Relaxed crystal structures

NaLiSb2Se4 (Imma), relaxed in r2SCAN+rVV10:
{"group": "Imma", "cell": {"a": 8.14, "b": 8.212, "c": 11.56}, "sites": [["Li", "4a", 0, 0, 0], ["Na", "4c", 0.25, 0.25, 0.25], ["Sb", "4b", 0, 0, 0.5], ["Sb", "4d", 0.25, 0.25, 0.75], ["Se", "8h", 0, 0.995, 0.2487], ["Se", "8i", 0.2477, 0.25, 0.9975]]}

KBiSe2 (Fd-3m), relaxed in r2SCAN+rVV10:
{"group": "Fd-3m", "origin": 2, "cell": {"a": 12.386}, "sites": [["K", "16c", 0, 0, 0], ["Bi", "16d", 0.5, 0.5, 0.5], ["Se", "32e", 0.2598, 0.2598, 0.2598]]}

NaSbSe2 (P21/c), relaxed in r2SCAN+rVV10:
{"group": "P2_1/n", "cell": {"a": 5.991, "b": 5.904, "c": 11.866, "beta": 89.02}, "sites": [["Na", "4e", 0.2411, 0.4798, 0.1252], ["Sb", "4e", 0.7758, 0.0093, 0.1274], ["Se", "4e", 0.7373, 0.4546, 0.1332], ["Se", "4e", 0.2071, -0.0214, 0.1205]]}
